Relaxed structures: F-43m SiC(110) on P42/nmc ZrO2(100)

3 cells of SiC(110) on 2 of ZrO2(100), with [1-1-2] along [001]; the film is strained by −2.4% and −4.6% in the plane and +1.2% along its normal. The learned potential PET-MAD placed the film on the substrate, for up to three pairs of terminations. DFT then relaxed up to 6 Å on each side of the interface, with the rest of the substrate held and the rest of the film rigid, and the same atoms of each slab alone.

The strained slab of F-43m SiC(110) alone (36 C and 36 Si atoms), relaxed in r2SCAN+rVV10:
72
Lattice="0 5.2012 0 -7.1917 0 0 0 0 30.24" pbc="T T F"
C -7.183 1.209 6.502
C -4.786 2.942 6.502
C -2.389 4.676 6.502
Si -5.463 1.35 6.768
Si -3.066 3.084 6.768
Si -0.669 4.817 6.768
C -4.764 0.315 8.105
Si -2.949 0.311 8.056
C -2.367 2.049 8.105
Si -0.551 2.045 8.056
C -7.162 3.783 8.105
Si -5.345 3.779 8.056
C -7.173 1.203 9.659
Si -5.349 1.186 9.683
C -4.776 2.937 9.659
Si -2.951 2.92 9.683
C -2.378 4.67 9.659
Si -0.554 4.654 9.683
C -4.769 0.328 11.229
Si -2.946 0.312 11.222
Si -0.549 2.046 11.222
C -2.372 2.062 11.229
C -7.167 3.796 11.229
Si -5.343 3.78 11.222
C -7.169 1.198 12.784
Si -5.345 1.182 12.785
C -4.771 2.931 12.784
Si -2.948 2.916 12.785
Si -0.551 4.65 12.785
C -2.374 4.665 12.784
C -4.771 0.331 14.341
Si -2.948 0.315 14.341
Si -0.551 2.049 14.341
C -2.374 2.064 14.341
C -7.169 3.798 14.341
Si -5.345 3.783 14.341
C -7.169 1.198 15.897
Si -5.345 1.182 15.897
C -4.771 2.931 15.897
Si -2.948 2.916 15.897
Si -0.551 4.65 15.897
C -2.374 4.665 15.897
C -4.771 0.331 17.453
Si -2.948 0.315 17.453
Si -0.551 2.049 17.453
C -2.374 2.064 17.453
C -7.169 3.798 17.453
Si -5.345 3.783 17.453
C -7.168 1.195 19.002
Si -5.344 1.18 19.011
C -4.771 2.929 19.002
Si -2.947 2.914 19.011
Si -0.549 4.647 19.011
C -2.374 4.663 19.002
Si -2.949 0.318 20.542
Si -0.552 2.052 20.542
Si -5.346 3.785 20.542
C -4.773 0.334 20.57
C -2.376 2.068 20.57
C -7.171 3.801 20.57
C -7.16 1.18 22.114
C -4.763 2.914 22.114
C -2.365 4.648 22.114
Si -5.345 1.177 22.167
Si -2.947 2.911 22.167
Si -0.55 4.644 22.167
Si -3.07 0.493 23.446
Si -0.673 2.227 23.446
Si -5.467 3.96 23.446
C -4.772 0.329 23.711
C -2.375 2.063 23.711
C -7.17 3.797 23.711
